Relaxed surfaces of RbTl2I3 (P-3m1)

Miller indices refer to the conventional cell with roughly a = 6.1 Å, c = 7.4 Å. A slab's termination, or an adsorbate's site, needn't be the most stable one. Unless it was free, the lattice is the bulk crystal's, which may come from another functional.

A (10-11) slab (24 I, 8 Rb and 16 Tl atoms), relaxed in r2SCAN with the first 26 atoms held:
48
Lattice="9.6521 0 0 -3.824 11.5332 0 0 0 33.129" pbc="T T F"
I -0.91 2.899 12.257
I -2.822 8.665 12.257
Tl 5.956 5.175 13.047
Tl 4.044 10.942 13.047
I 4.958 1.644 13.745
I 3.046 7.411 13.745
Rb 2.004 3.865 14.411
Rb 0.092 9.631 14.411
I 0.962 0.319 15.076
I -0.95 6.086 15.076
Tl 7.704 2.554 15.775
Tl 5.792 8.321 15.775
I 4.918 4.831 16.565
I 3.006 10.598 16.565
Tl 4.044 1.341 17.354
Tl 2.132 7.108 17.354
I 1.134 3.576 18.053
I -0.778 9.343 18.053
Rb 0.092 0.031 18.718
Rb -1.82 5.797 18.718
I 6.79 2.251 19.384
I 4.878 8.018 19.384
Tl 3.88 4.487 20.082
Tl 1.968 10.253 20.082
I 3.006 0.997 20.872
I 1.094 6.763 20.872
I 2.84 0.949 8.072
Tl 0.299 2.96 8.883
Tl -1.778 9.364 8.859
I 7.083 5.544 9.367
I 4.938 11.253 9.537
Rb 5.759 1.996 9.991
Rb 4.034 7.671 10.093
I 2.801 4.287 10.75
I 0.976 9.733 10.73
Tl 1.934 0.642 11.535
Tl -0.117 6.365 11.599
Tl -1.611 9.064 21.53
Tl 0.162 3.253 21.594
I 6.949 5.695 22.399
I 5.124 11.142 22.38
Rb 3.891 7.758 23.036
Rb 5.989 1.899 23.139
I 2.986 4.176 23.592
I 0.841 9.885 23.762
Tl 1.797 0.935 24.246
Tl 0.05 6.064 24.27
I -0.744 2.946 25.057

A (10-11) slab (12 I, 4 Rb and 8 Tl atoms), relaxed in r2SCAN with the first 12 atoms held:
24
Lattice="6.0753 0 0 3.0377 9.1616 0 0 0 32.3391" pbc="T T F"
I 3.038 0.048 12.257
Tl 3.038 7.282 13.047
I 6.075 5.224 13.745
Rb 3.038 3.119 14.411
I 6.075 1.013 15.076
Tl 6.075 8.116 15.775
I 3.038 6.189 16.565
Tl 6.075 4.261 17.354
I 3.038 2.202 18.053
Rb 6.075 0.097 18.718
I 6.075 7.153 19.384
Tl 3.038 5.095 20.082
I 6.075 2.986 7.975
Tl 3.038 1.567 8.713
I 3.038 8.197 9.638
Rb 6.075 6.122 9.815
I 3.038 4.106 10.945
Tl 6.075 1.999 11.176
I 6.075 3.093 21.006
Tl 3.038 1.185 21.228
I 3.038 8.301 22.61
Rb 6.075 6.188 22.971
I 3.038 3.819 23.913
Tl 6.075 2.107 24.126

A (0001) slab (12 I, 4 Rb and 8 Tl atoms), relaxed in r2SCAN with the first 10 atoms held:
24
Lattice="6.0753 0 0 0 10.5228 0 0 0 30.9004" pbc="T T F"
Rb 0 0 12.825
Rb 3.038 5.261 12.825
I 3.038 1.754 14.166
I 0 7.015 14.166
Tl 0 3.508 15.45
Tl 3.038 8.769 15.45
I 0 0 16.575
I 3.038 5.261 16.575
Tl 3.038 1.754 17.699
Tl 0 7.015 17.699
Tl 3.038 8.765 8.349
I 0 10.246 8.964
I 3.038 5.394 9.053
Tl 3.038 2.148 10.2
Tl 0 6.826 10.398
I 0 3.449 11.554
I 3.038 8.776 11.617
I 3.038 8.836 18.917
I 0 3.424 19.032
Rb 3.038 5.425 20.251
Rb 0 10.338 20.508
I 0 6.795 21.71
I 3.038 1.984 21.76
Tl 0 3.561 22.411

A (10-10) slab (9 I, 3 Rb and 6 Tl atoms), relaxed in r2SCAN:
18
Lattice="6.0753 0 0 0 7.5002 0 0 0 29.9304" pbc="T T F"
I 0 1.278 8.007
Tl 0 4.531 8.181
Rb 3.038 0.14 9.616
I 3.038 3.905 9.671
Tl 0 2.487 11.528
I 0 6.145 11.473
Tl 3.038 4.888 13.128
I 3.038 1.334 13.151
Rb 0 0 14.965
I 0 3.75 14.965
Tl 3.038 2.612 16.802
I 3.038 6.166 16.779
Tl 0 5.013 18.403
I 0 1.355 18.457
I 3.038 3.596 20.259
Rb 3.038 7.36 20.315
Tl 0 2.969 21.75
I 0 6.222 21.924

A (20-21) slab (30 I, 10 Rb and 20 Tl atoms), relaxed in r2SCAN with the first 18 atoms held:
60
Lattice="12.1507 0 0 3.0377 15.8963 0 0 0 28.3121" pbc="T T F"
I 3.038 1.797 12.915
I 9.113 1.797 12.915
I 6.075 7.182 12.945
I 12.151 7.182 12.945
I 3.038 12.309 12.885
I 9.113 12.309 12.885
Tl 6.075 10.516 14.115
Tl 12.151 10.516 14.115
Tl 6.075 0.156 14.198
Tl 12.151 0.156 14.198
Rb 3.038 5.336 14.156
Rb 9.113 5.336 14.156
I 6.075 3.49 15.367
I 12.151 3.49 15.367
I 3.038 8.875 15.397
I 9.113 8.875 15.397
I 6.075 14.26 15.427
I 12.151 14.26 15.427
I 12.152 3.492 8.139
I 3.02 8.937 8.136
I 9.128 8.932 8.114
Rb 12.153 7.064 8.953
Rb 6.071 7.263 9.085
Tl 3.028 11.939 9.335
Tl 9.125 11.924 9.296
Tl 2.729 1.996 9.37
Tl 9.422 2.001 9.379
I 6.075 0.195 10.231
I 3.212 5.181 10.411
I 8.94 5.193 10.414
I 12.145 0.013 10.455
I 12.142 10.748 10.47
I 6.083 10.757 10.496
Tl 12.157 3.588 11.622
Tl 3.013 8.813 11.642
Tl 9.143 8.79 11.623
Rb 6.136 14.221 11.73
Rb 12.089 14.212 11.735
Tl 6.071 3.338 11.777
Tl 6.08 7.334 16.535
Rb 9.052 12.348 16.582
Rb 3.099 12.356 16.577
Tl 3.007 1.882 16.689
Tl 9.138 1.859 16.67
Tl 12.145 7.084 16.691
I 3.046 15.821 17.842
I 9.105 15.811 17.816
I 3.211 5.479 17.898
I 8.939 5.491 17.901
I 12.156 10.659 17.857
I 6.076 10.478 18.081
Tl 2.728 8.671 18.933
Tl 9.421 8.676 18.942
Tl 6.064 14.645 19.016
Tl 12.161 14.63 18.978
Rb 6.079 3.409 19.227
Rb 12.148 3.608 19.359
I 3.022 1.74 20.198
I 9.131 1.735 20.176
I 12.149 7.181 20.173
